Relaxed structures: Pm-3m TmMg(110) on Fm-3m Cu(110)

4 cells of TmMg(110) on 9 of Cu(110), with [001] along [1-1-4]; the film is strained by +1.3% and +1.3% in the plane and −0.5% along its normal. The learned potential PET-MAD placed the film on the substrate, for up to three pairs of terminations. DFT then relaxed up to 6 Å on each side of the interface, with the rest of the substrate held and the rest of the film rigid, and the same atoms of each slab alone.

The interface (90 Cu, 20 Mg and 20 Tm atoms), relaxed in r2SCAN+rVV10:
130
Lattice="2.5239 7.1388 0 -10.0957 3.5694 0 0 0 38.4" pbc="T T F"
Cu -3.782 1.783 7.234
Cu -1.258 1.783 7.234
Cu -8.83 5.352 7.234
Cu -6.306 5.352 7.234
Cu -3.782 5.352 7.234
Cu -1.258 5.352 7.234
Cu 1.266 5.352 7.234
Cu -6.306 8.921 7.234
Cu -3.782 8.921 7.234
Cu -10.092 3.568 8.369
Cu -7.568 3.568 8.369
Cu -5.044 3.568 8.369
Cu -2.52 3.568 8.369
Cu 0.004 3.568 8.369
Cu -7.568 7.137 8.369
Cu -5.044 7.137 8.369
Cu -2.52 7.137 8.369
Cu 0.004 7.137 8.369
Cu -3.781 1.785 9.666
Cu -1.257 1.785 9.666
Cu -8.829 5.354 9.666
Cu -6.305 5.354 9.666
Cu -3.781 5.354 9.666
Cu -1.257 5.354 9.666
Cu 1.267 5.354 9.666
Cu -6.305 8.924 9.666
Cu -3.781 8.924 9.666
Cu -10.094 3.569 10.901
Cu -7.57 3.569 10.901
Cu -5.046 3.569 10.901
Cu -2.523 3.569 10.901
Cu 0.001 3.569 10.901
Cu -7.57 7.139 10.901
Cu -5.046 7.139 10.901
Cu -2.523 7.139 10.901
Cu 0.001 7.139 10.901
Cu -3.786 1.785 12.14
Cu -1.262 1.785 12.14
Cu -8.834 5.354 12.14
Cu -6.31 5.354 12.14
Cu -3.786 5.354 12.14
Cu -1.262 5.354 12.14
Cu 1.262 5.354 12.14
Cu -6.31 8.924 12.14
Cu -3.786 8.923 12.14
Cu -7.576 3.566 13.393
Cu -5.046 3.574 13.393
Cu -2.53 3.583 13.412
Cu -0.006 3.572 13.402
Cu -7.574 7.139 13.403
Cu -5.049 7.138 13.414
Cu -2.524 7.137 13.403
Cu 0.004 7.136 13.402
Cu -7.568 10.695 13.412
Cu -3.776 1.787 14.65
Cu -1.265 1.785 14.675
Cu 1.257 5.341 14.673
Cu -8.849 5.352 14.652
Cu -6.311 5.356 14.66
Cu -3.794 5.377 14.697
Cu -1.26 5.367 14.673
Cu -6.305 8.901 14.696
Cu -3.789 8.921 14.656
Cu -7.599 3.568 15.88
Cu -5.026 3.572 15.881
Cu -2.499 3.628 15.915
Cu -0.013 3.565 15.91
Cu -7.579 7.111 15.91
Cu 0.008 7.142 15.91
Cu 2.494 7.082 15.916
Cu -2.524 7.165 15.912
Cu -5.052 7.136 15.976
Cu -3.702 1.907 17.141
Cu -8.918 5.23 17.148
Cu -6.235 5.275 17.143
Cu -3.87 8.998 17.131
Cu -1.263 1.783 17.215
Cu 1.239 5.283 17.224
Cu -1.249 5.429 17.225
Cu -3.737 5.412 17.32
Cu -6.369 8.864 17.312
Cu -7.583 6.755 18.331
Cu -2.52 7.538 18.335
Cu -5.027 3.531 18.397
Cu 0.094 3.504 18.385
Cu -7.6 3.588 18.396
Cu -2.367 3.673 18.418
Cu 2.363 7.034 18.422
Cu -0.102 7.205 18.389
Cu -5.049 7.145 18.54
Mg -5.904 5.255 20.173
Tm -2.728 5.918 20.247
Mg -4.173 9.023 20.182
Tm -3.564 2.296 20.331
Tm -9.038 4.844 20.328
Tm -7.344 8.36 20.252
Mg -0.634 3.789 20.74
Mg 0.656 6.921 20.737
Tm -5.035 7.137 22.926
Tm -6.29 3.571 22.985
Mg -3.137 4.417 23.043
Mg -8.165 6.316 23.018
Mg -1.902 7.956 23.018
Mg -6.922 9.864 23.043
Tm -1.248 1.784 23.19
Tm 0.02 5.354 23.275
Tm -3.769 2.677 25.716
Mg -0.614 3.569 25.716
Tm -8.817 4.461 25.716
Mg -5.662 5.354 25.716
Tm -2.507 6.246 25.716
Mg 0.648 7.138 25.716
Tm -7.555 8.031 25.716
Mg -4.4 8.923 25.716
Tm -1.241 1.783 28.442
Tm -6.289 3.567 28.442
Mg -3.131 4.46 28.354
Tm 0.021 5.352 28.442
Mg -8.179 6.245 28.354
Tm -5.027 7.137 28.442
Mg -1.869 8.03 28.354
Mg -6.917 9.814 28.354
Tm -3.765 2.676 30.957
Tm -8.812 4.461 30.957
Tm -2.503 6.245 30.957
Tm -7.551 8.03 30.957
Mg -0.607 3.57 31.12
Mg -5.655 5.354 31.12
Mg 0.655 7.139 31.12
Mg -4.393 8.924 31.12

The strained slab of Pm-3m TmMg(110) alone (20 Mg and 20 Tm atoms), relaxed in r2SCAN+rVV10:
40
Lattice="2.5239 7.1388 0 -10.0957 3.5694 0 0 0 24" pbc="T T F"
Mg -0.616 3.567 6.59
Mg -5.664 5.352 6.59
Mg 0.646 7.137 6.59
Mg -4.402 8.921 6.59
Tm -3.771 2.675 6.91
Tm -8.819 4.46 6.91
Tm -2.509 6.244 6.91
Tm -7.557 8.029 6.91
Tm -1.247 1.783 9.255
Tm -6.295 3.567 9.255
Tm 0.015 5.352 9.255
Tm -5.033 7.137 9.255
Mg -3.14 4.46 9.451
Mg -8.188 6.244 9.451
Mg -1.878 8.029 9.451
Mg -6.926 9.814 9.451
Tm -3.775 2.676 12.003
Mg -0.62 3.568 12.003
Tm -8.823 4.461 12.003
Mg -5.668 5.353 12.003
Tm -2.513 6.245 12.003
Mg 0.642 7.138 12.003
Tm -7.561 8.03 12.003
Mg -4.406 8.922 12.003
Mg -3.136 4.46 14.641
Mg -8.184 6.244 14.641
Mg -1.874 8.029 14.641
Mg -6.922 9.814 14.641
Tm -1.247 1.782 14.729
Tm -6.295 3.567 14.729
Tm 0.015 5.352 14.729
Tm -5.033 7.136 14.729
Tm -3.77 2.675 17.244
Tm -8.818 4.46 17.244
Tm -2.508 6.245 17.244
Tm -7.556 8.029 17.244
Mg -0.612 3.569 17.407
Mg -5.66 5.354 17.407
Mg 0.65 7.139 17.407
Mg -4.398 8.923 17.407
